Relaxed structures: amorphous Al70Hf23Nb7 oxide

A learned potential made each cell by melting and quenching, and DFT then relaxed it at 0 K.

A cell of the glass, with its volume free (Al25Hf8Nb3O61), relaxed in r2SCAN+rVV10:
97
Lattice="10.2801 0 0 0 10.2801 0 0 0 10.2801" pbc="T T T"
O 4.778 0.052 0
O 0.534 9.257 0.014
Al 0.462 4.805 0.315
O 5.621 2.436 0.376
Hf 7.572 2.993 0.425
O 6.514 5.061 0.653
Al 8.066 6.097 0.738
Al 1.631 7.87 0.67
Nb 0.733 0.904 0.831
O 9.659 2.174 0.935
O 8.751 7.783 0.926
Al 4.637 8.454 0.941
O 3.626 4.561 1.079
O 7.463 1.056 1.366
O 2.992 8.58 1.376
Al 5.71 0.718 1.459
O 2.222 1.419 1.801
Al 5.143 5.307 1.769
O 0.82 4.286 1.911
O 5.225 6.997 2.062
O 5.632 9.362 2.133
O 9.992 0.085 2.22
O 0.736 7.502 2.325
O 8.717 5.699 2.364
Al 2.422 4.395 2.529
Al 8.727 1.442 2.617
O 7.69 3.2 2.595
Hf 9.13 8.595 2.7
O 4.966 1.683 2.89
Al 3.213 1.632 3.306
O 5.273 4.385 3.272
O 2.988 5.824 3.388
Al 5.704 8.07 3.403
Al 6.169 2.883 3.543
Nb 9.288 4.43 3.575
O 7.476 8.055 3.741
O 8.189 0.277 3.919
O 9.595 2.456 3.936
O 2.615 3.219 3.875
Nb 1.479 7.117 4.083
O 2.874 8.25 4.267
O 10.178 8.445 4.331
O 0.68 5.071 4.375
Al 4.388 5.297 4.541
O 2.831 0.601 4.673
O 5.408 6.751 4.698
O 8.187 5.15 4.844
O 5.534 9.322 4.803
Al 7.295 9.466 5.023
O 6.88 2.439 5.055
Al 8.725 1.495 5.402
Al 1.716 4.075 5.564
O 10.181 0.343 5.786
O 3.172 5.045 5.843
Hf 3.772 9.238 5.797
Al 1.551 0.901 5.862
Hf 7.016 6.424 5.927
O 5.518 4.542 5.979
O 0.9 7.292 5.97
Al 9.937 8.724 6.08
O 8.15 8.139 6.184
O 7.538 0.369 6.353
O 1.744 2.512 6.557
O 8.892 2.899 6.568
O 3.289 7.554 6.827
O 0.782 4.8 6.935
Hf 6.809 3.16 6.954
O 2.356 10.167 7.065
Al 4.356 5.291 7.187
O 7.569 5.091 7.374
O 5.525 6.691 7.494
O 5.053 9.365 7.508
Al 6.556 0.015 7.76
Hf 1.471 6.595 7.829
O 0.084 8.877 7.808
O 5.735 1.618 7.92
Hf 9.368 4.404 8.019
O 9.756 6.457 8.265
Al 4.232 7.985 8.3
Al 1.744 2.542 8.356
O 3.036 5.368 8.449
Al 1.481 9.635 8.565
O 5.272 4.48 8.681
O 7.898 2.951 8.791
O 7.64 9.634 8.93
O 2.506 8.26 9.025
O 3.349 2.613 9.088
Al 6.055 6.063 9.14
O 1.218 1.038 9.152
Hf 8.937 8.246 9.206
O 0.794 3.692 9.251
Al 4.762 1.563 9.386
O 7.544 6.813 9.434
Al 3.762 4.251 9.62
O 4.918 7.349 9.807
O 1.196 6.342 10.168
O 9.001 4.737 10.269

A cell of the glass, with its volume free (Al26Hf9Nb2O62), relaxed in r2SCAN+rVV10:
99
Lattice="10.3288 0 0 0 10.3288 0 0 0 10.3288" pbc="T T T"
O 5.916 10.295 0.127
O 6.918 7.567 0.171
O 4.505 2.02 0.401
Al 0.537 7.675 0.54
Hf 1.496 3.098 0.555
Al 3.62 7.448 0.74
O 0.407 9.477 0.656
O 2.921 9.129 0.756
O 5.47 5.54 1.034
O 7.984 4.885 1.087
O 2.297 1.215 1.16
Al 6.481 9.011 1.208
O 0.034 4.216 1.345
Hf 6.496 1.807 1.365
O 4.96 8.306 1.789
Al 1.689 9.936 1.85
Al 3.711 2.109 2.077
O 8.333 2.231 2.055
O 3.117 6.435 2.139
Hf 7.119 6.437 2.103
O 2.739 3.571 2.223
O 0.81 7.617 2.287
O 5.309 3.02 2.398
O 7.58 8.356 2.467
O 6.309 0.101 2.596
Hf 4.374 4.904 2.618
Nb 8.852 3.883 2.786
Al 4.57 9.464 3.111
O 8.854 6.077 3.202
O 1.051 0.488 3.262
O 3.906 0.822 3.254
O 2.787 9.045 3.422
Al 2.265 7.313 3.467
O 5.712 6.185 3.559
Al 9.923 7.411 3.58
O 7.32 4.008 3.866
O 9.403 9.051 3.982
O 10.031 3.443 4.131
Hf 7.403 9.575 4.217
Al 10.144 0.23 4.425
Al 2.539 0.436 4.392
O 5.393 8.784 4.542
O 4.49 4.048 4.666
O 0.914 7.049 4.698
O 8.637 1 4.817
O 3.392 6.663 4.773
O 2.108 2.071 5.057
Al 5.128 7.037 5.124
Al 6.189 4.219 5.186
O 7.673 7.903 5.392
Al 3.025 3.517 5.451
O 1.731 4.707 5.578
O 6.442 0.453 5.691
Al 0.15 4.003 5.707
O 0.763 10.177 5.837
O 3.355 0.147 6.008
O 6.324 5.798 5.961
Al 2.068 6.424 6.001
Al 7.652 1.625 6.145
O 9.304 5.265 6.219
O 6.843 3.188 6.488
Nb 8.033 6.574 6.612
O 4.732 7.734 6.752
Hf 5.108 9.728 6.825
O 0.328 2.73 6.976
Hf 1.926 1.258 7.055
O 3.36 2.97 7.071
O 1.822 7.878 7.078
Al 0.43 8.916 7.117
O 2.871 5.84 7.62
O 9.246 8.028 7.558
O 8.259 1.669 7.824
Al 3.461 7.567 8.007
O 6.746 9.295 8.059
O 5.264 1.164 8.23
O 0.668 10.227 8.28
Al 7.168 3.292 8.37
O 7.242 6.589 8.354
O 3.696 9.326 8.401
Al 9.826 2.932 8.515
Hf 4.281 2.987 8.814
O 8.603 4.162 8.844
O 5.77 4.387 8.809
Al 6.987 0.519 8.977
O 2.615 1.6 8.973
Al 7.976 8.195 9.025
Al 2.074 5.43 9.11
O 0.621 4.399 9.252
O 4.404 7.017 9.498
Al 5.922 6.089 9.623
Al 10.072 0.187 9.748
O 8.432 9.874 9.742
O 7.02 2.194 9.814
Hf 3.782 0.211 9.934
O 10.299 1.935 9.91
O 3.01 4.163 9.928
O 1.944 6.915 10.082
O 9.503 6.858 10.156
Al 9.378 5.064 10.262

A cell of the glass, with its volume free (Al25Hf8Nb3O61), relaxed in r2SCAN+rVV10:
97
Lattice="10.2812 0 0 0 10.2812 0 0 0 10.2812" pbc="T T T"
O 3.515 1.98 0.08
O 7.201 4.353 0.205
Hf 1.104 8.141 0.243
O 2.995 7.394 0.426
O 5.1 5.963 0.74
Al 5.935 9.695 0.691
Al 5.086 1.984 0.819
Al 1.995 1.648 0.9
O 7.419 8.882 1.104
O 0.28 1.276 1.245
Al 0.536 4.615 1.534
O 1.976 3.434 1.598
O 5.008 3.535 1.632
O 0.875 6.359 1.591
O 8.461 6.844 1.63
O 5.118 0.51 1.824
Al 4.016 6.945 1.762
Al 6.515 4.435 1.923
O 0.223 8.864 1.953
O 5.206 8.316 2.066
O 2.334 0.543 2.307
Al 6.883 7.533 2.342
Al 9.94 7.234 2.509
Al 0.544 0.23 2.739
O 9.756 4.22 2.825
O 7.212 3.092 2.964
Nb 3.286 3.644 3.017
O 3.528 5.617 3.042
O 6.404 5.861 2.994
O 3.007 8.048 3.047
Hf 3.937 9.844 3.128
O 4.251 2.127 3.566
Al 8.868 2.963 3.617
O 9.733 1.388 3.661
O 7.078 7.945 4.046
Al 5.993 2.318 4.209
O 10.132 7.212 4.222
O 2.058 3.681 4.327
Al 3.106 6.847 4.298
O 6.997 0.873 4.396
O 0.904 9.951 4.447
O 5.84 4.039 4.924
O 4.66 9.729 4.963
Hf 6.369 6.179 5.132
Hf 6.974 9.449 5.316
O 8.219 5.316 5.411
Al 0.601 8.479 5.412
O 8.867 2.793 5.459
Al 9.767 6.053 5.468
O 4.402 6.72 5.483
Nb 10.009 1.026 5.63
O 2.061 7.435 5.566
O 9.033 9.345 5.686
O 5.062 1.871 5.862
O 1.152 2.012 6.164
Al 1.778 3.681 6.176
O 0.598 4.964 6.214
O 3.445 4.27 6.273
Al 4.446 0.271 6.578
Al 8.016 3.969 6.629
O 6.742 7.726 6.552
Nb 5.058 3.55 6.721
O 9.969 7.207 6.807
Al 3.306 7.308 6.901
O 0.922 9.693 6.962
O 6.292 5.065 7.111
O 6.092 10.139 7.184
O 9.065 0.784 7.4
O 6.961 2.72 7.436
O 3.505 9.092 7.37
O 3.376 1.31 7.644
Hf 9.473 8.899 7.817
O 8.926 4.537 8.037
Al 2.161 0.064 8.117
O 1.808 3.903 8.113
O 4.625 6.956 8.231
Al 6.24 8.169 8.223
Hf 0.56 5.523 8.256
O 2.055 6.939 8.279
Hf 7.3 1.052 8.4
O 4.542 3.7 8.672
Al 2.936 2.671 8.789
O 7.739 9.161 8.793
O 1.421 1.554 9.24
O 7.074 6.853 9.235
Al 3.659 8.195 9.243
Hf 5.703 5.382 9.293
O 9.815 7.276 9.439
O 8.709 2.107 9.615
O 5.222 8.944 9.569
O 2.406 9.446 9.625
O 10.169 9.685 9.571
Al 8.692 3.863 9.663
Al 10.106 1.121 9.858
O 6.235 1.112 10.085
O 10.264 4.492 10.154
Al 8.217 7.711 10.274

A cell of the glass, with its volume free (Al26Hf9Nb2O62), relaxed in r2SCAN+rVV10:
99
Lattice="10.2698 0 0 0 10.2698 0 0 0 10.2698" pbc="T T T"
O 5.865 1.735 0.032
Al 2.456 4.908 0.041
Al 1.922 2.212 0.338
O 3.38 3.372 0.273
O 1.032 6.256 0.436
Hf 9.307 0.442 0.535
Al 6.522 5.494 0.604
O 7.731 9.281 0.581
Al 8.729 7.803 0.752
O 5.091 9.218 0.777
Al 4.85 2.836 1.013
O 3.601 6.016 0.959
Al 3.221 9.539 0.98
O 8.854 2.332 1.207
O 7.425 6.728 1.486
O 5.738 4.248 1.614
O 9.511 4.969 1.716
O 1.754 9.805 1.996
O 1.667 2.266 2.112
Al 0.519 6.15 2.234
O 9.74 7.619 2.244
Al 5.485 8.834 2.52
O 9.416 0.02 2.561
Al 3.798 6.594 2.614
O 3.695 8.454 2.587
O 4.182 2.595 2.682
Hf 8.839 3.423 2.909
O 5.517 7.027 3.042
O 5.102 0.246 3.114
Al 2.525 3.541 3.106
O 7.171 9.175 3.221
O 1.159 4.717 3.334
Al 7.226 6.574 3.258
O 1.962 6.983 3.268
Hf 0.819 0.878 3.383
O 7.123 2.305 3.466
Al 9.107 8.75 3.536
O 7.329 4.847 3.607
O 3.662 5.024 3.595
Al 2.236 8.797 3.621
Hf 5.599 3.858 3.809
Al 3.91 1.313 3.998
O 9.951 2.321 4.066
O 2.584 0.215 4.269
Nb 6.725 0.554 4.275
O 8.444 7.223 4.381
O 0.45 9.152 4.431
O 2.682 2.648 4.643
Al 1.95 5.722 4.632
O 5.254 2.009 4.993
O 8.094 0.017 5.382
O 2.851 8.353 5.546
O 5.508 9.884 5.55
O 9.309 4.634 5.578
O 0.852 6.66 5.723
O 5.47 7.119 5.744
O 5.419 4.325 5.801
Al 9.188 6.382 5.784
O 2.48 4.882 6.186
Al 2.538 3.101 6.318
Nb 4.552 8.545 6.412
Hf 0.839 8.844 6.503
Al 5.447 2.699 6.712
O 9.338 7.894 6.797
O 0.974 2.667 7
Al 9.928 3.892 6.991
O 9.78 0.13 7.224
Al 7.995 0.202 7.204
O 6.846 1.658 7.205
O 7.578 6.144 7.166
O 3.754 2.225 7.314
Hf 5.678 5.731 7.359
Al 1.709 6.011 7.43
O 1.989 0.137 7.534
O 4.381 7.355 7.909
Al 0.614 1.217 7.975
O 0.236 5.241 7.992
O 7.227 8.995 8.027
O 5.819 3.792 8.149
Al 8.216 7.525 8.065
O 1.406 7.671 8.052
O 4.761 9.913 8.16
Al 3.429 0.732 8.362
O 9.098 3.22 8.378
O 2.898 5.621 8.772
Hf 7.275 2.743 9.061
O 8.065 0.825 9.162
O 5.667 6.223 9.53
O 8.835 6.802 9.542
Al 3.978 6.893 9.614
Hf 6.257 10.015 9.637
O 0.606 1.285 9.725
Al 1.188 7.844 9.802
Hf 9.644 4.81 9.882
O 7.655 4.424 10.088
O 2.865 8.26 10.095
O 3.127 0.821 10.151
O 1.079 3.77 10.188
O 10.145 8.888 10.231

A cell of the glass, with its volume free (Al27Hf8Nb3O64), relaxed in r2SCAN+rVV10:
102
Lattice="10.4095 0 0 0 10.4095 0 0 0 10.4095" pbc="T T T"
O 6.178 7.712 0.014
Al 0.514 4.297 0.295
O 0.95 6.01 0.331
O 3.345 6.871 0.317
O 1.404 2.824 0.524
Nb 4.099 0.793 0.842
O 5.433 2.613 0.766
Al 8.372 5.054 0.814
Al 6.313 9.24 0.904
Hf 5.124 6.295 1.237
Al 1.005 9.545 1.326
O 2.357 0.197 1.377
O 6.729 4.967 1.368
O 9.772 4.145 1.603
Al 2.074 6.836 1.564
O 7.956 9.138 1.579
Al 8.742 0.338 1.689
O 7.533 1.644 1.807
O 0.053 0.462 1.939
Al 1.457 1.765 1.949
O 5.016 9.815 1.995
O 8.98 6.342 2.096
O 3.313 2.091 2.175
Al 5.926 3.626 2.25
O 1.292 8.263 2.483
O 4.562 4.732 2.569
O 3.673 7.064 2.702
O 6.321 7.46 2.702
Al 8.106 7.711 2.696
Al 10.246 5.312 2.877
O 1.63 5.585 2.866
O 7.577 3.645 3.427
O 5.449 2.28 3.549
O 1.054 2.431 3.513
O 8.332 0.215 3.673
Al 3.307 5.381 3.674
Nb 7.341 1.837 3.867
Al 3.668 2.391 3.855
Hf 4.908 8.145 3.977
O 8.995 8.065 4.113
Al 1.398 8.665 4.203
O 3.157 3.875 4.643
O 9.875 5.087 4.619
O 0.484 10.08 4.748
O 3.077 8.88 4.827
O 2.999 1.135 4.937
O 9.082 2.38 4.926
Al 9.171 9.578 4.855
Al 8.457 4.131 5.1
O 4.106 6.41 5.052
O 5.427 9.878 5.129
Hf 0.905 1.634 5.269
O 7.015 5.089 5.336
O 1.034 7.413 5.34
O 6.196 7.611 5.55
O 6.839 1.99 5.829
Al 0.306 5.932 5.938
Al 3.835 10.324 5.893
Al 6.624 9.175 6.289
O 8.275 9.721 6.34
O 1.934 5.405 6.367
Nb 5.784 5.851 6.414
Al 3.003 4.028 6.512
O 4.828 3.955 6.57
Hf 2.761 7.356 6.554
Al 8.495 2.009 6.699
O 1.924 2.629 6.789
O 10.08 1.227 6.91
O 8.596 3.777 6.942
Al 5.6 2.395 7.028
O 4.698 0.878 7.233
O 3.228 9.306 7.329
O 9.859 6.043 7.447
O 4.262 6.462 7.637
O 0.487 8.868 7.801
O 6.903 6.23 7.854
O 6.079 8.919 7.951
O 7.863 1.236 8.157
Al 9.007 4.658 8.447
Hf 9.499 10.295 8.441
O 2.048 7.082 8.474
O 3.05 4.16 8.591
Al 4.812 10.03 8.557
O 5.899 2.813 8.674
Hf 1.674 2.477 8.846
Al 1.966 9.365 8.838
Al 7.081 7.662 8.891
O 1.11 0.58 8.998
O 0.206 3.91 8.987
O 8.642 8.467 8.962
Hf 10.402 7.221 9.085
Al 3.382 5.954 9.151
O 3.531 1.922 9.706
Al 4.572 3.423 9.661
O 8.837 5.999 9.759
O 3.541 9.764 9.766
O 8.199 3.688 9.875
Hf 7.277 1.951 10.011
O 4.798 5.117 10.013
O 5.866 0.164 10.101
O 8.858 0.591 10.298
O 0.902 8.7 10.268

A cell of the glass, with its volume free (Al26Hf9Nb2O62), relaxed in r2SCAN+rVV10:
99
Lattice="10.3099 0 0 0 10.3099 0 0 0 10.3099" pbc="T T T"
O 9.071 2.827 0.053
O 4.125 8.947 0.128
Al 5.618 9.894 0.087
O 3.707 3.759 0.216
Al 0.911 6.397 0.23
O 9.687 10.044 0.217
Al 8.695 1.143 0.328
O 6.417 3.536 0.481
O 2.692 6.505 0.475
Al 0.204 3.618 0.743
Al 8.664 8.529 0.7
O 5.382 1.148 0.803
O 6.949 9.063 0.801
O 10.269 7.697 0.978
Nb 6.327 5.362 1.131
Al 3.501 7.849 1.362
O 2.9 1.17 1.606
O 7.76 6.768 1.639
O 0.359 5.276 1.899
O 8.184 1.21 1.989
O 8.123 4.402 2.107
O 5.011 7.128 2.083
O 0.863 2.933 2.292
Al 4.551 0.97 2.397
O 2.235 8.396 2.469
Al 9.08 5.825 2.587
Al 0.414 8.557 2.567
O 8.766 8.846 2.554
O 5.408 4.789 2.656
Hf 6.659 8.429 2.838
O 4.945 9.567 2.812
O 0.294 0.004 3.091
Hf 7.49 2.808 3.071
O 5.594 2.192 3.164
Al 1.575 4.482 3.169
Al 8.821 0.217 3.324
Hf 1.763 1.393 3.301
O 2.693 5.868 3.312
Al 4.449 6.114 3.536
O 0.343 7.301 3.865
O 3.618 0.907 4.013
O 2.764 3.285 3.971
O 7.248 10.025 4.079
O 8.769 5.709 4.339
O 6.534 7.064 4.333
Al 2.142 7.445 4.29
O 8.821 1.766 4.4
Al 3.921 9.483 4.408
O 3.962 7.622 4.533
O 6.867 3.753 4.727
Hf 4.773 3.256 4.783
O 0.727 4.45 4.775
O 2.168 9.279 4.884
Al 7.118 5.458 4.964
O 4.875 5.333 5.138
Al 0.03 6.067 5.239
O 1.174 1.554 5.332
Al 6.483 0.309 5.561
Al 1.828 3.29 5.699
O 5.229 9.363 5.676
O 1.664 6.617 5.899
O 5.528 1.742 5.974
Hf 5.319 7.332 6.175
Hf 9.483 1.795 6.34
Al 1.724 10.282 6.277
O 3.469 3.185 6.435
O 7.865 0.35 6.666
O 6.82 5.833 6.69
O 9.491 6.429 6.816
O 3.278 0.536 6.97
O 0.769 3.224 7.152
O 8.426 3.167 7.206
O 0.136 0.211 7.269
O 6.913 8.166 7.283
Al 4.366 1.963 7.405
O 1.878 8.82 7.425
Al 2.157 6.916 7.562
O 3.938 7.502 7.661
Nb 8.069 6.666 7.908
Al 7.359 9.798 8.149
O 2.588 5.228 8.348
O 5.65 2.869 8.432
Hf 3.572 9.482 8.46
Al 1.319 3.951 8.626
O 5.628 9.903 8.617
Hf 0.344 9.198 8.847
Hf 7.578 3.241 8.936
O 0.949 7.267 8.927
O 8.579 8.41 9.009
O 3.774 1.489 9.14
O 7.696 1 9.213
O 7.848 5.345 9.229
O 1.921 10.1 9.648
O 0.355 4.899 9.78
Al 3.632 5.329 9.818
O 1.29 2.65 9.878
O 5.298 5.928 9.998
Al 4.951 2.61 10.106
Al 2.406 1.393 10.242
